Relaxed structures: amorphous B38Ca34Si28 oxide

A learned potential made each cell by melting and quenching, and DFT then relaxed it at 0 K.

A cell of the glass, with its volume free (B16Ca14O60Si11), relaxed in r2SCAN+rVV10:
101
Lattice="10.909 0 0 0 10.909 0 0 0 10.909" pbc="T T T"
O 6.965 0.449 0.23
O 1.077 1.013 0.375
O 0.293 3.294 0.374
O 6.884 8.126 0.443
O 4.237 6.277 0.532
Ca 3.399 0.012 0.68
O 7.999 2.544 0.724
Ca 8.944 8.836 0.828
B 0.629 2.162 1.02
Ca 8.933 4.792 1.035
O 1.927 7.622 0.989
O 4.914 4.035 1.099
B 4.856 5.338 1.352
B 6.618 0.22 1.627
O 5.372 10.531 1.839
O 9.509 6.854 1.949
Ca 5.358 8.227 1.999
B 7.584 2.547 2.064
O 7.7 10.259 2.276
O 6.683 1.558 2.445
O 0.5 2.23 2.356
O 5.559 5.93 2.432
Si 2.054 8.174 2.534
O 1.851 9.823 2.495
O 3.163 1.103 2.737
O 8.021 3.582 2.79
Ca 4.628 2.721 3.02
O 3.45 7.815 3.166
Si 10.099 7.465 3.298
O 0.791 7.552 3.339
O 9.569 0.779 3.44
O 9.517 9.02 3.501
Si 8.639 10.389 3.587
Si 2.41 0.01 3.655
B 5.963 5.479 3.668
Si 10.893 1.639 3.752
Ca 5.436 10.619 4.107
O 5.583 4.349 4.271
O 1.106 0.698 4.41
O 6.946 6.203 4.352
O 6.014 8.407 4.365
O 9.662 6.664 4.647
O 10.466 2.918 4.656
O 3.339 10.177 4.716
B 6.877 7.516 4.844
O 7.738 10.603 4.919
Ca 7.85 3.917 4.988
O 4.878 1.795 5.101
O 3.108 5.717 5.344
Ca 3.635 8.033 5.582
B 9.181 7.325 5.747
B 1.869 5.853 5.777
O 7.889 7.784 5.806
O 1.037 4.756 5.874
Si 10.799 3.697 6.054
B 4.74 1.123 6.239
O 7.645 2.07 6.177
O 1.432 7.117 6.205
Si 7.394 0.502 6.338
Ca 4.686 4.589 6.408
O 5.769 0.15 6.585
O 9.412 4.264 6.619
O 5.185 6.866 6.783
O 9.951 7.523 6.863
O 3.71 1.229 7.12
O 0.327 2.486 7.059
B 0.543 7.438 7.261
O 8.253 10.877 7.564
O 6.685 5.314 7.778
B 6.028 6.537 7.761
O 3.17 9.168 7.762
O 0.779 8.758 7.864
Ca 8.905 2.273 8.088
B 0.861 1.948 8.182
Ca 9.031 5.73 8.306
O 0.492 6.38 8.298
B 1.985 9.325 8.315
O 4.323 3.445 8.369
Ca 9.472 9.285 8.354
Si 3.647 1.999 8.563
O 10.888 1.075 8.825
O 2.021 2.25 8.759
O 6.189 7.433 8.871
Ca 4.992 9.786 8.869
B 1.421 6.093 9.252
O 7.204 2.176 9.467
O 9.944 4.099 9.516
O 2.511 6.893 9.476
O 1.797 10.179 9.472
O 8.721 7.624 9.622
O 4.207 1.023 9.712
Ca 5.888 4.024 9.802
O 1.265 4.973 10.031
Si 0.509 0.081 10.052
Si 7.237 7.162 10.143
B 0.208 4.102 10.159
O 10.162 10.11 10.414
O 7.374 5.588 10.521
B 7.38 1.67 10.689
O 4.006 8.786 10.769
Si 3.184 7.412 10.871

A cell of the glass, with its volume free (B16Ca14O62Si12), relaxed in r2SCAN+rVV10:
104
Lattice="10.8211 0 0 0 10.8211 0 0 0 10.8211" pbc="T T T"
O 0.41 0.098 0.231
O 0.622 3.441 0.253
O 5.932 6.916 0.337
O 0.339 7.036 0.256
O 2.73 10.528 0.285
B 1.593 0.382 0.902
O 6.301 1.429 0.904
O 8.772 4.835 1.063
Ca 4.301 8.967 1.193
B 1.036 7.009 1.401
O 6.416 9.922 1.442
Ca 7.084 3.359 1.73
Si 5.483 6.144 1.748
B 6.329 0.422 1.788
Ca 3.282 3.3 1.756
O 5.269 4.572 1.761
O 1.775 1.141 1.943
O 1.524 5.894 1.978
O 1.3 8.308 2.053
O 9.472 8.87 2.118
O 9.027 2.284 2.153
Ca 10.614 4.145 2.227
O 4.26 7.025 2.262
O 6.84 6.408 2.751
Si 0.007 8.813 2.935
O 6.421 0.676 3.206
O 3.607 9.548 3.242
B 8.908 1.76 3.349
O 4.431 2.001 3.338
O 1.791 3.264 3.53
Ca 7.689 9.34 3.471
O 9.149 0.381 3.627
Ca 2.616 7.17 3.739
B 5.514 1.491 3.883
O 0.437 10.17 3.857
Ca 2.502 0.849 4.042
O 10.81 7.613 4.06
O 8.798 5.257 4.212
Si 7.233 5.715 4.153
B 10.357 0.303 4.286
O 6.424 4.3 4.315
B 4.369 9.628 4.349
O 0.521 5.017 4.416
O 8.707 2.528 4.481
B 1.594 4.122 4.507
O 5.606 8.862 4.454
O 10.656 1.298 5.205
O 5.935 1.813 5.216
Si 9.985 5.016 5.325
O 6.841 6.735 5.347
O 4.009 10.386 5.392
O 4.119 6.913 5.481
B 9.535 2.273 5.603
Si 6.072 3.393 5.602
O 2.395 4.28 5.639
Si 5.511 7.675 5.599
Si 10.304 7.827 5.615
O 9.126 8.911 5.581
B 3.37 3.306 5.968
O 3.056 2.027 6.091
O 10.113 3.568 6.091
O 4.635 3.875 6.193
O 9.921 6.334 6.237
O 0.896 8.205 6.33
O 7.233 3.495 6.728
O 8.839 1.691 6.794
Ca 4.791 0.543 7.125
O 5.635 8.33 7.077
Ca 1.107 2.323 7.383
B 7.837 2.412 7.358
Ca 3.668 5.829 7.444
Ca 9.289 10.173 7.513
O 0.556 0.147 7.572
O 6.928 10.231 7.701
B 6.47 8.991 7.939
Si 1.011 8.029 7.982
B 1.659 10.527 8.157
O 1.778 6.665 8.312
O 2.667 3.716 8.37
O 2.048 9.252 8.424
O 10.347 8.321 8.522
O 2.569 0.726 8.563
O 7.309 2.099 8.597
O 5.548 6.012 8.621
O 5.2 3.093 8.945
B 6.515 3.097 9.226
O 6.791 8.391 9.178
O 9.788 4.161 9.517
O 4.822 10.711 9.482
Si 3.706 3.49 9.585
Si 6.472 6.793 9.608
O 10.263 1.855 9.675
O 8.071 6.283 9.731
Si 3.47 0.564 9.939
O 9.196 10.579 9.921
Ca 6.966 0.021 10.042
O 7.149 3.894 10.126
Ca 1.417 5.365 10.066
B 10.522 3.108 10.183
B 10.227 0.566 10.256
Si 8.523 4.832 10.326
O 3.487 2.103 10.481
O 3.479 4.66 10.622
Ca 9.467 8.318 10.585

A cell of the glass, with its volume free (B16Ca14O62Si12), relaxed in r2SCAN+rVV10:
104
Lattice="10.7717 0 0 0 10.7717 0 0 0 10.7717" pbc="T T T"
O 7.201 7.636 0.16
O 5.042 5.952 0.483
Ca 5.768 9.931 0.54
O 0.652 2.321 0.632
Ca 1.41 4.682 0.804
O 9.825 9.43 0.843
Si 8.701 10.523 0.826
O 9.396 1.22 0.997
B 10.687 1.547 1.414
O 1.01 7.207 1.43
O 7.983 3.591 1.456
Ca 9.267 7.335 1.516
O 7.569 10.289 2.045
O 2.959 0.561 2.057
O 3.621 2.866 2.138
Ca 5.959 3.024 2.203
O 10.16 4.844 2.213
O 4.292 9.365 2.253
B 3.017 9.963 2.28
B 3.721 1.616 2.56
O 5.736 7.556 2.604
O 1.919 9.258 2.571
O 0.302 1.107 2.668
Si 8.622 4.423 2.661
O 7.793 5.899 2.69
B 4.473 8.049 2.674
Si 1.804 7.421 2.828
O 1.784 5.644 3.064
O 3.451 7.298 3.1
O 0.948 3.317 3.235
Si 6.324 6.2 3.332
O 5.449 4.876 3.352
O 4.754 1.25 3.497
O 9.149 8.675 3.481
B 0.623 2.063 3.646
Si 8.08 9.865 3.617
Si 0.459 4.87 3.658
O 8.602 3.816 4.148
O 10.203 6.09 4.228
Ca 0.149 10.107 4.176
O 8.772 0.353 4.294
Ca 3.396 4.34 4.263
O 1.038 7.825 4.285
O 6.757 9.4 4.472
B 4.283 1.327 4.842
O 0.515 1.638 4.901
O 6.598 6.758 4.867
B 10.767 7.161 4.909
O 3.339 2.22 5.129
O 1.158 4.689 5.248
Si 6.362 8.25 5.513
Ca 9.087 2.024 5.697
O 4.742 0.393 5.771
Ca 8.718 5.656 5.909
O 4.814 8.509 5.955
O 2.43 9.922 6.043
O 5.957 3.105 6.062
O 10.33 7.454 6.133
O 4.502 5.04 6.301
B 5.654 4.424 6.45
Si 3.992 9.861 6.416
B 0.591 4.353 6.458
Ca 1.865 1.404 6.637
O 10.092 3.968 6.637
O 7.333 8.085 6.819
O 10.53 0.172 6.937
O 6.816 4.977 7.094
B 6.184 2.352 7.205
Ca 0.819 8.866 7.304
O 7.347 1.68 7.358
O 1.523 4.402 7.508
B 7.941 8.909 7.752
O 7.509 10.176 7.886
Ca 3.296 5.738 8.071
O 4.104 9.946 8.061
O 5.237 2.492 8.228
B 7.017 5.795 8.183
B 10.499 0.324 8.294
O 8.316 6.076 8.493
O 8.975 8.401 8.498
O 2.52 7.854 8.619
O 1.671 2.369 8.671
B 1.151 3.62 8.696
Si 7.864 0.761 8.808
O 9.467 1.155 8.831
O 5.927 6.179 8.898
B 9.092 7.128 9.102
O 0.631 10.452 9.078
Si 3.552 8.942 9.248
O 0.394 4.238 9.606
O 7.261 2.103 9.734
Si 5.644 2.334 9.815
O 4.904 8.256 9.907
O 9.985 6.933 10.041
O 3.301 4.744 10.148
Si 5.89 7.012 10.347
O 7.734 10.589 10.28
Ca 2.409 1.169 10.419
Ca 9.353 3.125 10.358
Ca 0.806 8.655 10.547
O 2.925 9.734 10.484
O 4.899 1.173 10.61
O 5.438 3.731 10.643
B 4.526 4.795 10.672

A cell of the glass, with its volume free (B14Ca14O57Si11), relaxed in r2SCAN+rVV10:
96
Lattice="10.7348 0 0 0 10.7348 0 0 0 10.7348" pbc="T T T"
Ca 4.116 1.24 0.232
O 9.34 7.051 0.17
O 6.059 2.455 0.314
O 1.529 6.138 0.481
O 8.715 1.977 0.655
Si 9.196 8.552 0.713
Ca 0.514 0.014 0.751
Si 9.876 3.116 0.845
O 4.541 5.439 0.967
O 0.518 2.336 1.073
Si 6.609 9.856 1.085
Si 7.212 1.941 1.282
O 2.854 2.954 1.252
O 7.668 8.682 1.331
O 5.091 9.434 1.36
B 1.485 6.294 1.719
O 6.949 0.473 1.937
O 10.273 8.795 1.948
B 1.764 2.391 1.972
B 4.71 6.276 2.014
O 9.338 4.025 2.125
O 3.969 7.503 2.14
B 4.098 8.867 2.109
O 1.987 0.899 2.27
O 7.17 3.033 2.522
B 3.171 0.341 2.694
O 4.289 1.076 2.831
O 3.179 9.648 2.755
Ca 4.37 3.549 2.895
B 8.197 3.851 2.975
O 1.433 6.348 2.987
O 5.339 5.876 3.147
O 1.422 3.065 3.197
Si 9.705 8.648 3.487
O 8.977 7.26 3.673
O 8.738 9.937 3.74
O 10.291 1.333 3.922
Ca 10.277 5.428 3.991
O 8.124 4.511 4.12
Ca 3.402 6.741 4.358
O 5.866 9.094 4.428
Si 0.745 2.345 4.518
Ca 6.997 6.655 4.536
O 0.253 8.862 4.493
Ca 5.732 0.68 4.587
Si 9.15 0.459 4.679
O 3.301 4.544 4.812
O 5.039 2.879 5.001
O 7.887 1.312 5.116
O 10.701 3.531 5.331
O 1.785 1.618 5.478
B 4.057 3.642 5.503
B 5.18 8.681 5.492
B 0.118 9.409 5.729
O 5.149 7.372 5.913
O 1.993 7.003 5.985
O 9.94 10.439 5.972
O 10.278 6.12 6.148
Ca 8.262 3.309 6.192
O 4.354 9.638 6.199
Ca 1.461 4.901 6.473
O 7.682 5.821 6.691
B 1.807 7.981 6.844
O 0.81 8.974 6.821
O 3.702 3.562 6.888
Si 9.191 5.914 7.272
Ca 1.983 1.963 7.61
Si 3.77 9.382 7.711
O 6.217 2.937 7.849
O 2.743 8.149 7.87
O 5.967 0.6 8.021
O 8.177 1.578 7.99
B 6.857 1.676 7.999
O 9.476 4.393 7.968
Ca 6.073 6.844 7.957
O 7.557 9.083 8.075
Si 4.693 3.474 8.207
O 2.983 10.716 8.178
Ca 9.504 10.372 8.3
O 1.013 3.967 8.633
O 9.443 6.901 8.555
O 5.025 8.987 8.676
Si 6.395 9.917 8.726
O 4.88 4.955 8.83
B 10.434 4.107 8.949
O 0.839 0.511 9.047
O 3.766 2.605 9.198
B 2.057 10.691 9.295
O 7.429 6.305 9.704
B 8.701 6.732 9.714
O 9.924 4.023 10.245
Ca 2.797 4.511 10.334
O 6.578 10.362 10.285
O 9.531 9.71 10.424
O 2.527 10.36 10.501
Ca 6.323 4.675 10.58

A cell of the glass, with its volume free (B16Ca14O60Si11), relaxed in r2SCAN+rVV10:
101
Lattice="10.734 0 0 0 10.734 0 0 0 10.734" pbc="T T T"
O 6.839 7.733 0.024
O 9.242 6.526 0.22
O 2.958 0.864 0.507
Si 10.601 2.552 0.564
O 10.108 4.107 0.573
O 7.031 5.114 0.625
B 4.198 0.254 0.698
O 4.794 3.643 0.768
Si 7.663 6.605 0.757
O 3.814 5.831 1.022
O 7.267 1.007 1.074
Si 3.727 7.423 1.378
Ca 6.46 9.563 1.377
Ca 0.344 7.653 1.556
B 4.042 4.529 1.71
O 0.244 1.919 1.949
O 2.728 3.931 1.918
O 4.536 0.13 2.026
O 1.031 5.672 2.143
O 2.447 8.087 2.078
O 4.98 7.922 2.262
O 7.721 6.907 2.363
B 1.692 4.643 2.579
Ca 6.005 1.633 2.831
O 9.435 8.551 2.821
O 4.805 4.714 2.937
B 8.469 7.727 3.254
Ca 3.552 9.466 3.453
Ca 1.65 1.679 3.604
O 6.842 10.229 3.664
O 1.448 4.002 3.833
Ca 5.904 6.666 3.964
B 4.39 4.129 4.149
O 4.525 2.757 4.259
O 7.566 2.517 4.389
O 1.615 10.163 4.448
B 7.54 3.774 4.454
O 7.453 5.022 4.525
O 8.031 7.666 4.545
B 0.503 4.104 4.846
O 4.752 0.524 4.896
Ca 9.05 9.75 4.932
Si 6.001 10.189 5.033
O 4.073 4.958 5.139
O 5.153 8.731 5.122
O 0.063 2.813 5.192
B 1.504 9.127 5.287
B 4.432 1.868 5.504
O 0.182 5.199 5.516
O 2.663 8.34 5.66
O 0.308 8.591 5.715
O 3.012 1.85 5.898
Ca 8.895 6.21 6.064
O 9.532 0.804 6.246
O 6.877 10.451 6.324
Ca 2.274 5.901 6.395
Si 4.156 8.306 6.413
Si 10.392 2.076 6.606
O 5.259 2.232 6.614
Ca 7.514 1.817 6.677
O 4.476 6.795 6.81
O 7.543 4.171 7.12
Ca 5.261 4.571 7.098
O 9.194 8.427 7.052
B 10.679 8.434 7.147
O 1.005 1.877 7.445
Si 2.542 2.383 7.358
O 7.302 7.068 7.513
O 9.499 3.014 7.606
O 2.801 3.945 7.655
O 0.369 7.126 7.708
B 8.001 8.172 7.721
O 4.324 9.231 7.682
B 8.605 4.026 7.919
O 0.536 9.521 7.857
Ca 5.209 0.355 8.309
O 7.481 9.167 8.565
O 3.107 1.543 8.707
O 2.556 6.692 8.788
B 0.998 6.836 8.932
Ca 5.5 7.458 8.941
O 8.872 4.862 8.974
B 0.113 10.108 8.982
B 8.256 10.198 8.991
O 7.575 0.683 9.098
O 5.237 5.015 9.321
O 9.53 10.049 9.404
O 0.597 5.599 9.566
O 1.002 0.036 9.774
B 2.557 7.655 9.799
Si 2.063 1.208 9.963
O 6.838 2.921 9.962
Ca 2.79 4.518 9.966
O 1.213 7.906 10.01
Si 9.879 5.22 10.188
O 1.227 2.588 10.278
Si 7.776 1.663 10.464
O 9.368 1.901 10.451
Si 5.975 4.214 10.506
O 3.667 7.991 10.509
O 5.004 10.55 10.452

A cell of the glass, with its volume free (B16Ca14O62Si12), relaxed in r2SCAN+rVV10:
104
Lattice="11.0771 0 0 0 11.0771 0 0 0 11.0771" pbc="T T T"
O 9.419 1.132 0.084
O 5.852 9.534 0.164
Si 3.965 3.778 0.329
O 2.366 4.104 0.384
O 4.078 0.162 0.527
Ca 9.314 5.762 0.543
Ca 6.208 7.298 0.7
Ca 8.267 10.449 0.814
B 3.313 1.224 0.963
O 4.845 4.901 1.086
O 4.059 2.404 1.202
B 10.632 8.542 1.163
O 10.597 9.86 1.249
O 2.027 1.148 1.268
Si 5.33 10.518 1.34
O 9.469 3.448 1.364
O 6.454 0.421 1.925
O 7.485 5.737 1.909
O 7.577 8.634 2.083
O 10.55 7.622 2.206
B 4.683 5.272 2.46
O 4.44 6.821 2.49
O 4.438 9.785 2.519
B 9.863 3.337 2.69
Ca 2.107 2.888 2.786
O 1.686 7.136 2.818
O 3.324 4.877 3.047
O 0.003 3.69 3.141
B 6.908 5.77 3.095
B 0.322 7.229 3.226
Si 3.052 6.484 3.297
Ca 6.518 2.172 3.446
O 5.772 4.926 3.371
O 8.872 2.887 3.604
Si 7.412 8.387 3.636
B 4.707 9.312 3.739
O 4.338 2.473 4.005
O 7.171 6.781 4.033
O 5.968 9.068 4.196
O 10.99 6.879 4.438
O 3.679 9.049 4.625
B 3.543 1.655 4.747
O 8.397 8.938 4.767
O 2.221 1.963 4.9
B 9.107 3.5 4.903
O 3.251 6.566 4.932
O 8.932 4.814 5.033
Ca 0.208 4.817 5.212
O 4.207 0.567 5.347
O 7.387 0.953 5.379
Ca 4.612 4.197 5.559
O 6.691 3.206 5.763
Ca 8.95 6.917 5.753
Si 3.545 7.924 5.766
Ca 9.816 0.584 5.869
O 9.771 2.806 5.893
Ca 6.764 9.981 6.128
B 7.109 2.013 6.192
O 2.02 4.546 6.454
B 3.804 10.992 6.488
O 2.437 0.001 6.782
O 4.816 7.572 6.753
O 2.329 8.341 6.753
O 8.888 10.248 7.149
Ca 1.878 2.29 7.167
O 4.703 10.346 7.246
O 4.149 2.87 7.346
O 10.378 5.657 7.284
O 7.482 1.867 7.597
O 7.599 6.197 7.623
O 0.364 0.545 7.707
Ca 8.6 4.134 7.687
B 1.412 10.806 7.679
Si 2.125 5.198 7.903
O 3.663 5.692 8.133
B 10.956 6.531 8.119
B 2.377 8.692 8.083
O 1.251 6.523 8.313
Si 4.416 7.093 8.28
O 7.288 8.732 8.376
O 10.244 7.627 8.62
O 1.581 9.706 8.56
Si 8.387 9.935 8.593
B 6.926 1.196 8.651
Si 4.306 2.36 8.847
O 1.717 3.994 8.929
Si 7.267 7.133 8.859
O 3.404 8.245 8.904
O 5.689 1.461 9.137
O 7.526 0.096 9.24
O 3.125 1.329 9.227
O 5.644 6.994 9.289
Ca 4.524 10.448 9.505
B 10.117 8.296 9.801
O 9.439 9.525 9.773
O 4.504 3.6 9.91
O 8.858 3.574 9.885
O 7.967 6.991 10.284
Si 1.065 4.093 10.454
O 0.237 2.682 10.638
O 0.126 5.312 10.65
Ca 0.466 0.327 10.893
Si 9.644 2.699 10.954
O 10.616 7.877 10.985
